Relaxed structures from a DFT study of Ru(0001) under a methylated silica monolayer that faces it with 4 metal-bound oxygens per Si8O12 cell

They can include metastable forms and reference structures, such as a clean host or a free molecule. Learned potentials proposed many of the starting structures, and made any amorphous part.

A slab (C4H12O16Ru52Si8), relaxed in r2SCAN+rVV10 with the first 26 atoms held:
92
Lattice="9.4392 2.3356 0 -6.7423 7.0068 0 0 0 30" pbc="T T F"
Ru 0.001 1.557 7.5
Ru 2.698 1.557 7.5
Ru 5.395 1.557 7.5
Ru -1.348 3.893 7.5
Ru 1.349 3.893 7.5
Ru 4.046 3.893 7.5
Ru 6.743 3.893 7.5
Ru -5.393 6.229 7.5
Ru -2.696 6.229 7.5
Ru 0.001 6.229 7.5
Ru 2.698 6.229 7.5
Ru 5.395 6.229 7.5
Ru 1.349 8.564 7.5
Ru 0.001 0 9.626
Ru -1.348 2.336 9.626
Ru 1.349 2.336 9.626
Ru 4.046 2.336 9.626
Ru 6.743 2.336 9.626
Ru -2.696 4.672 9.626
Ru 0.001 4.672 9.626
Ru 2.698 4.672 9.626
Ru 5.395 4.672 9.626
Ru -4.045 7.007 9.626
Ru -1.348 7.007 9.626
Ru 1.349 7.007 9.626
Ru 4.046 7.007 9.626
Ru -1.355 3.9 11.746
Ru -2.699 6.219 11.746
Ru 5.404 6.231 11.746
Ru 1.349 8.564 11.733
Ru 0.01 1.548 11.758
Ru 2.693 1.563 11.76
Ru 5.398 1.57 11.758
Ru 1.356 3.894 11.76
Ru 4.043 3.887 11.76
Ru 6.739 3.889 11.785
Ru -5.395 6.234 11.785
Ru 0.006 6.227 11.785
Ru 2.685 6.225 11.758
Ru 4.035 2.292 13.813
Ru 6.779 2.326 13.811
Ru -1.327 2.38 13.796
Ru 1.316 2.367 13.813
Ru -0.001 4.643 13.792
Ru -2.696 4.672 13.792
Ru 2.741 4.684 13.813
Ru 5.371 4.688 13.792
Ru -4.019 7.02 13.792
Ru -1.396 7.004 13.796
Ru 1.34 7.043 13.811
Ru 4.073 6.967 13.796
Ru 2.671 9.317 13.811
O 0.011 3.145 15.426
O 4.067 5.426 15.426
O -2.728 7.779 15.426
O 1.349 8.564 15.403
Si 0.038 3.652 16.965
Si 4.493 5.149 16.965
Si -3.18 7.549 16.965
Si 1.349 8.564 17.031
O 2.177 1.326 17.249
O 4.507 3.558 17.249
O 1.409 4.46 17.249
O -1.185 4.658 17.279
O 5.976 5.705 17.279
O -3.441 5.987 17.279
O 6.911 2.507 17.577
O 1.117 7.067 17.577
O 2.762 9.112 17.577
Si -2.696 4.672 17.861
O -0.079 2.391 17.982
O 3.46 5.881 17.982
O -2.03 8.078 17.982
Si 0.85 1.064 18.149
Si 5.397 2.539 18.149
Si 1.846 5.74 18.149
C -2.696 4.672 19.704
C 1.275 0.798 19.922
C 5.415 3.041 19.922
C 1.402 5.504 19.922
H 5.907 4.009 20.039
H 0.318 5.447 20.039
H -4.875 6.894 20.039
H -2.076 3.859 20.09
H -3.71 4.54 20.09
H -2.303 5.615 20.09
H 1.857 1.633 20.317
H 4.401 3.127 20.317
H 1.835 4.583 20.317
H 0.374 0.695 20.53
H 5.955 2.312 20.53
H 1.764 6.336 20.53

A slab (C4H12O16Ru52Si8), relaxed in r2SCAN+rVV10 with the first 26 atoms held:
92
Lattice="9.4392 2.3356 0 -6.7423 7.0068 0 0 0 30" pbc="T T F"
Ru -0.001 1.555 7.5
Ru 2.696 1.555 7.5
Ru 5.393 1.555 7.5
Ru -1.349 3.89 7.5
Ru 1.348 3.89 7.5
Ru 4.045 3.89 7.5
Ru 6.742 3.89 7.5
Ru -5.394 6.226 7.5
Ru -2.697 6.226 7.5
Ru -0.001 6.226 7.5
Ru 2.696 6.226 7.5
Ru 5.393 6.226 7.5
Ru 1.348 8.562 7.5
Ru -1.349 2.333 9.626
Ru 1.348 2.333 9.626
Ru 4.045 2.333 9.626
Ru 6.742 2.333 9.626
Ru -2.697 4.669 9.626
Ru -0.001 4.669 9.626
Ru 2.696 4.669 9.626
Ru 5.393 4.669 9.626
Ru -4.046 7.005 9.626
Ru -1.349 7.005 9.626
Ru 1.348 7.005 9.626
Ru 4.045 7.005 9.626
Ru 2.696 9.34 9.626
Ru 5.393 1.555 11.734
Ru -5.397 6.217 11.746
Ru 2.706 6.229 11.746
Ru 5.386 6.233 11.746
Ru -0.005 1.56 11.76
Ru 2.7 1.568 11.758
Ru -1.342 3.891 11.76
Ru 1.345 3.884 11.76
Ru 4.041 3.887 11.785
Ru 6.751 3.881 11.758
Ru -2.692 6.225 11.785
Ru -0.013 6.223 11.758
Ru 1.346 8.567 11.785
Ru 0.025 0.01 13.792
Ru 1.337 2.289 13.813
Ru 4.081 2.323 13.811
Ru 6.715 2.307 13.811
Ru -1.382 2.365 13.813
Ru -2.7 4.641 13.792
Ru 0.043 4.682 13.813
Ru 2.673 4.685 13.792
Ru 5.414 4.713 13.796
Ru -4.094 7.001 13.796
Ru -1.358 7.041 13.811
Ru 1.375 6.964 13.796
Ru 4.045 7.005 13.792
O 1.315 0.77 15.426
O 5.393 1.555 15.403
O -2.686 3.143 15.426
O 1.369 5.422 15.426
Si 0.864 0.54 16.965
Si 5.393 1.555 17.031
Si -2.66 3.649 16.965
Si 1.794 5.147 16.965
O -0.521 1.323 17.25
O 1.809 3.555 17.25
O -1.289 4.457 17.25
O -3.883 4.656 17.278
O 3.278 5.702 17.278
O 3.301 8.32 17.278
O 6.806 2.101 17.578
O 4.213 2.505 17.578
O -1.582 7.065 17.578
Si 4.045 7.005 17.859
O 2.015 1.069 17.981
O 6.661 4.724 17.981
O 0.761 5.879 17.981
Si 2.7 2.536 18.15
Si 7.59 3.397 18.15
Si -0.852 5.738 18.15
C 4.045 7.005 19.703
C 2.719 3.037 19.923
C 8.014 3.13 19.923
C -1.295 5.504 19.923
H 8.607 2.22 20.04
H 3.21 4.005 20.04
H -2.38 5.446 20.04
H -5.004 5.613 20.089
H 4.667 6.194 20.089
H 3.032 6.871 20.089
H -0.845 1.63 20.319
H 1.705 3.122 20.319
H -0.862 4.584 20.319
H 3.26 2.308 20.53
H 7.112 3.026 20.53
H -0.934 6.337 20.53

A slab (C4H12O16Ru52Si8), relaxed in r2SCAN+rVV10 with the first 26 atoms held:
92
Lattice="9.4392 2.3356 0 -6.7423 7.0068 0 0 0 30" pbc="T T F"
Ru 0 1.557 7.5
Ru 2.697 1.557 7.5
Ru 5.394 1.557 7.5
Ru -1.348 3.893 7.5
Ru 1.348 3.893 7.5
Ru 4.045 3.893 7.5
Ru 6.742 3.893 7.5
Ru -5.394 6.228 7.5
Ru -2.697 6.228 7.5
Ru 0 6.228 7.5
Ru 2.697 6.228 7.5
Ru 5.394 6.228 7.5
Ru 1.348 8.564 7.5
Ru 0 0 9.626
Ru -1.348 2.336 9.626
Ru 1.348 2.336 9.626
Ru 4.045 2.336 9.626
Ru 6.742 2.336 9.626
Ru -2.697 4.671 9.626
Ru 0 4.671 9.626
Ru 2.697 4.671 9.626
Ru 5.394 4.671 9.626
Ru -4.045 7.007 9.626
Ru -1.348 7.007 9.626
Ru 1.348 7.007 9.626
Ru 4.045 7.007 9.626
Ru 5.404 1.559 11.747
Ru 1.349 3.893 11.734
Ru 6.74 3.883 11.746
Ru 1.341 8.571 11.746
Ru 0.005 1.556 11.785
Ru 2.684 1.554 11.757
Ru -1.345 3.905 11.758
Ru 4.044 3.898 11.785
Ru -5.387 6.229 11.759
Ru -2.699 6.222 11.76
Ru -0.004 6.224 11.786
Ru 2.706 6.219 11.758
Ru 5.39 6.234 11.76
Ru -1.396 2.332 13.797
Ru 4.073 2.295 13.796
Ru 6.743 2.336 13.792
Ru 1.34 2.371 13.811
Ru -2.708 4.627 13.813
Ru 2.671 4.645 13.811
Ru 0.038 4.66 13.811
Ru 5.42 4.684 13.792
Ru -4.002 7.02 13.813
Ru -1.372 7.023 13.795
Ru 4.013 7.038 13.812
Ru 1.369 7.051 13.796
Ru 2.695 9.314 13.79
O -2.736 3.114 15.429
O 1.359 3.886 15.404
O -2.677 7.763 15.424
O 2.701 7.819 15.426
Si 1.303 3.924 17.03
Si 6.221 5.232 16.961
Si -2.289 7.519 16.978
Si 2.711 8.354 16.955
O 8.216 2.344 17.242
O 4.823 6.007 17.207
O -5.369 6.85 17.228
O 5.961 3.671 17.286
O -2.312 5.937 17.309
O -0.804 8.059 17.305
O 0.094 4.88 17.499
O 1.049 2.443 17.616
O 2.693 4.486 17.616
Si 6.718 2.359 17.859
O 3.411 1.286 17.954
O -2.091 3.44 17.996
O 2.603 7.112 17.996
Si 1.804 1.113 18.147
Si 3.518 5.772 18.148
Si -1.387 4.9 18.151
C 6.758 2.37 19.702
C 1.389 0.831 19.92
C -1.28 5.367 19.93
C 3.995 5.516 19.909
H 4.582 4.602 20.016
H -0.784 6.334 20.039
H 0.309 0.743 20.05
H 5.753 2.24 20.111
H 7.158 3.317 20.075
H 0.645 8.567 20.08
H 4.596 6.35 20.277
H -4.892 6.919 20.287
H -2.272 5.441 20.381
H 1.738 1.659 20.541
H -0.706 4.628 20.494
H 3.112 5.428 20.547

A slab (C4H12O16Ru52Si8), relaxed in r2SCAN+rVV10 with the first 26 atoms held:
92
Lattice="9.4392 2.3356 0 -6.7423 7.0068 0 0 0 30" pbc="T T F"
Ru 0 1.557 7.5
Ru 2.697 1.557 7.5
Ru 5.394 1.557 7.5
Ru -1.348 3.893 7.5
Ru 1.348 3.893 7.5
Ru 4.045 3.893 7.5
Ru 6.742 3.893 7.5
Ru -5.394 6.228 7.5
Ru -2.697 6.228 7.5
Ru 0 6.228 7.5
Ru 2.697 6.228 7.5
Ru 5.394 6.228 7.5
Ru 1.348 8.564 7.5
Ru 0 0 9.626
Ru -1.348 2.336 9.626
Ru 1.348 2.336 9.626
Ru 4.045 2.336 9.626
Ru 6.742 2.336 9.626
Ru -2.697 4.671 9.626
Ru 0 4.671 9.626
Ru 2.697 4.671 9.626
Ru 5.394 4.671 9.626
Ru -4.045 7.007 9.626
Ru -1.348 7.007 9.626
Ru 1.348 7.007 9.626
Ru 4.045 7.007 9.626
Ru 5.403 1.558 11.747
Ru 1.349 3.893 11.733
Ru 1.341 8.572 11.749
Ru 0.003 1.555 11.787
Ru 2.684 1.553 11.756
Ru -1.345 3.905 11.758
Ru 4.046 3.899 11.784
Ru 6.74 3.884 11.75
Ru -5.386 6.23 11.763
Ru -2.699 6.222 11.757
Ru -0.006 6.224 11.784
Ru 2.705 6.219 11.754
Ru 5.391 6.233 11.758
Ru -1.393 2.335 13.799
Ru 4.067 2.292 13.788
Ru 6.741 2.335 13.797
Ru 1.34 2.374 13.804
Ru -2.709 4.622 13.812
Ru 2.672 4.644 13.807
Ru 0.038 4.661 13.811
Ru 5.419 4.682 13.795
Ru -4.002 7.016 13.813
Ru -1.369 7.023 13.795
Ru 1.372 7.049 13.793
Ru 4.011 7.036 13.809
Ru 2.693 9.314 13.798
O -2.729 3.147 15.436
O 1.363 3.915 15.412
O -2.675 7.777 15.435
O 2.696 7.797 15.409
Si -2.089 7.871 16.941
Si 1.259 3.569 16.996
Si 6.254 5.559 16.991
Si 2.613 8.081 17.002
O 5.507 2.234 17.077
O 4.639 5.537 17.065
O 1.177 1.968 17.171
O 8.145 2.085 17.312
O -1.082 6.651 17.305
O -5.435 6.391 17.523
O -0.066 4.232 17.61
O -2.669 4.589 17.685
O 2.567 4.072 17.806
O 6.875 4.322 17.834
O 2.38 6.686 17.798
Si 6.799 2.708 17.95
O -3.296 7.858 18.022
Si 1.825 0.807 18.106
Si -1.234 5.234 18.09
Si 3.39 5.44 18.097
C 6.632 2.198 19.715
C 3.971 5.475 19.844
H 0.086 8.136 19.815
C 1.324 1.039 19.864
H 0.236 1.059 19.948
C -1.148 5.46 19.917
H 4.532 6.394 20.031
H 5.624 2.389 20.089
H 4.63 4.632 20.06
H 1.709 1.987 20.248
H -0.159 5.804 20.225
H -1.885 6.191 20.257
H 7.338 2.731 20.355
H -1.347 4.512 20.421
H 3.132 5.439 20.542
H -5.04 7.243 20.5

A slab (C4H12O16Ru52Si8), relaxed in r2SCAN+rVV10 with the first 26 atoms held:
92
Lattice="9.4392 2.3356 0 -6.7423 7.0068 0 0 0 30" pbc="T T F"
Ru -0.001 1.557 7.5
Ru 2.696 1.557 7.5
Ru 5.393 1.557 7.5
Ru -1.349 3.892 7.5
Ru 1.348 3.892 7.5
Ru 4.045 3.892 7.5
Ru 6.742 3.892 7.5
Ru -5.394 6.228 7.5
Ru -2.698 6.228 7.5
Ru -0.001 6.228 7.5
Ru 2.696 6.228 7.5
Ru 5.393 6.228 7.5
Ru 1.348 8.564 7.5
Ru -0.001 0 9.626
Ru -1.349 2.335 9.626
Ru 1.348 2.335 9.626
Ru 4.045 2.335 9.626
Ru 6.742 2.335 9.626
Ru -2.698 4.671 9.626
Ru -0.001 4.671 9.626
Ru 2.696 4.671 9.626
Ru 5.393 4.671 9.626
Ru -4.046 7.007 9.626
Ru -1.349 7.007 9.626
Ru 1.348 7.007 9.626
Ru 4.045 7.007 9.626
Ru 5.391 1.547 11.746
Ru -0.001 1.557 11.734
Ru -2.688 6.23 11.746
Ru -0.008 6.235 11.746
Ru 2.695 1.562 11.785
Ru -1.353 3.889 11.785
Ru 1.357 3.883 11.758
Ru 4.041 3.898 11.76
Ru 6.745 3.905 11.758
Ru -5.407 6.225 11.758
Ru 2.703 6.229 11.76
Ru 5.391 6.222 11.76
Ru 1.353 8.562 11.785
Ru -0.01 0.036 13.811
Ru -1.313 2.325 13.811
Ru 1.321 2.309 13.811
Ru 4.07 2.348 13.792
Ru 6.693 2.332 13.796
Ru 5.383 4.627 13.813
Ru -2.721 4.687 13.792
Ru 0.021 4.715 13.796
Ru 2.663 4.702 13.813
Ru -4.019 6.966 13.796
Ru -1.349 7.007 13.792
Ru 1.346 6.978 13.792
Ru 4.088 7.019 13.813
O -0.001 1.557 15.404
O 5.362 3.107 15.426
O -4.025 5.425 15.426
O 1.358 5.48 15.426
Si -0.001 1.557 17.032
Si 4.909 2.878 16.965
Si -3.599 5.148 16.965
Si 1.385 5.987 16.965
O 3.523 3.661 17.248
O 5.854 5.892 17.248
O 2.756 6.795 17.248
O 4.649 1.315 17.278
O -2.116 5.704 17.278
O 0.162 6.993 17.278
O 1.412 2.104 17.579
O 9.207 2.396 17.579
O -1.181 2.506 17.579
Si -1.349 7.007 17.86
O 6.059 3.406 17.982
O 1.268 4.727 17.982
O -4.632 5.88 17.982
Si 2.197 3.4 18.15
Si 6.744 4.874 18.15
Si 3.194 8.075 18.15
C -1.349 7.007 19.703
C -2.68 3.041 19.922
C 2.624 3.135 19.922
C 2.751 7.837 19.922
H 3.225 2.23 20.038
H -2.196 4.013 20.038
H 1.667 7.769 20.038
H -0.73 6.194 20.089
H -2.363 6.877 20.089
H -0.955 7.95 20.089
H 3.198 3.975 20.318
H 5.745 5.453 20.318
H 3.192 6.92 20.318
H -2.133 2.317 20.53
H 1.724 3.023 20.53
H 3.104 8.672 20.53

A slab (C4H16O16Si8), relaxed in r2SCAN+rVV10 with the first 44 atoms held:
44
Lattice="9.4392 2.3356 0 -6.7423 7.0068 0 0 0 30" pbc="T T F"
Si -3.808 6.416 18.022
H -1.303 6.997 16.446
H 3.139 1.099 16.492
H -0.263 4.562 16.488
O -0.365 6.743 16.489
O 2.996 3.33 16.614
H 2.054 3.568 16.564
O -3.266 7.227 16.717
O 0.088 3.699 16.752
O 1.96 6.546 17.622
O -5.115 5.517 17.706
O -1.805 2.055 17.778
O 5.286 3.051 17.78
Si 0.488 7.185 17.799
Si 3.823 3.705 17.96
O 0.741 8.765 18.013
Si -0.466 2.915 18.068
O 4.094 5.269 18.257
Si 6.775 3.158 18.42
Si 3.38 6.717 18.402
O 0.721 1.911 18.512
O -2.594 5.445 18.466
O -0.261 6.59 19.125
O 3.036 3.064 19.241
O -0.678 3.95 19.305
O -4.067 7.424 19.27
Si 1.979 1.861 19.549
Si -1.338 5.425 19.505
C 3.115 7.148 20.178
C 6.698 3.356 20.254
H 2.58 8.097 20.264
H 6.144 4.259 20.521
H 6.198 2.5 20.715
H 7.698 3.44 20.686
H 2.527 6.379 20.682
H 4.067 7.253 20.704
C 1.444 1.965 21.304
C -1.852 5.643 21.255
H -2.352 6.602 21.391
H 0.877 2.882 21.478
H 0.809 1.117 21.567
H -2.54 4.853 21.561
H -0.986 5.612 21.92
H 2.304 1.964 21.977

A slab (C4H16O16Si8), relaxed in r2SCAN+rVV10 with the first 44 atoms held:
44
Lattice="9.4392 2.3356 0 -6.7423 7.0068 0 0 0 30" pbc="T T F"
Si 0.484 6.891 17.896
O -1.644 2.737 16.522
H -1.898 3.675 16.482
H 5.945 3.875 16.488
H -2.122 6.207 16.488
H -0.539 8.354 16.517
O -0.284 7.416 16.565
O 5.368 3.141 16.743
O -2.711 5.476 16.725
O 8.746 2.949 17.661
O 0.649 5.296 17.718
O -5.106 6.245 17.725
Si -0.861 2.209 17.843
O 2.987 3.935 17.756
Si -3.679 5.548 18.033
O 0.637 2.76 18.087
Si 4.408 3.222 18.056
O 1.98 7.44 18.157
Si 1.499 4.094 18.41
Si 2.858 8.781 18.397
O 4.148 1.69 18.501
O 5.513 6.348 18.476
O -1.768 2.568 19.154
O -0.438 7.255 19.196
O 5.181 3.935 19.296
O -2.922 6.267 19.279
Si 6.118 5.248 19.515
Si -2 7.584 19.533
C 1.654 4.357 20.232
C -6.39 6.795 20.2
H 0.886 0.73 20.354
H 2.163 5.301 20.442
H 8.817 2.201 20.686
H 2.232 3.556 20.699
H 0.669 4.387 20.704
H 3.619 8.341 20.695
C 6.025 5.796 21.266
C -2.13 8.108 21.289
H 5.149 2.038 21.449
H -2.841 4.378 21.411
H 3.57 1.252 21.575
H 4.992 5.99 21.56
H 6.429 5.032 21.934
H -1.704 7.353 21.953

A slab (C4H16O16Si8), relaxed in r2SCAN+rVV10 with the first 44 atoms held:
44
Lattice="9.4392 2.3356 0 -6.7423 7.0068 0 0 0 30" pbc="T T F"
Si 2.595 8.051 17.874
H 4.041 1.314 16.199
H 8.821 2.439 16.257
H 6.17 2.337 16.523
O -1.9 7.84 16.457
H 1.454 1.144 16.581
O 2.878 8.993 16.566
O 1.95 1.96 16.775
O 6.684 3.128 16.76
O -3.405 5.891 17.513
O 5.921 5.54 17.643
O 1.348 7.066 17.6
O 1.265 4.375 17.694
Si -2.141 6.868 17.748
Si 1.375 2.8 18.049
Si 6.074 3.973 18.014
O -0.889 5.891 17.992
O 3.843 7.093 18.203
Si -3.988 4.607 18.327
Si 0.692 5.766 18.323
O 4.632 3.378 18.44
O -0.081 2.245 18.483
O -2.387 7.801 19.061
O 2.292 9.015 19.15
O 2.354 2.562 19.33
O 7.045 3.788 19.308
Si -0.8 1.212 19.518
Si 3.957 2.321 19.479
C -3.475 4.636 20.101
C 0.987 5.791 20.145
H -2.388 4.578 20.19
H 2.057 5.777 20.363
H 0.539 4.919 20.628
H -3.808 5.555 20.588
H 5.542 6.122 20.642
H 0.558 6.689 20.597
C 4.461 2.603 21.224
C -0.358 1.539 21.271
H 5.54 2.495 21.334
H 0.722 1.468 21.414
H -0.676 2.538 21.573
H 4.185 3.607 21.552
H 3.974 1.885 21.887
H 8.6 3.153 21.934
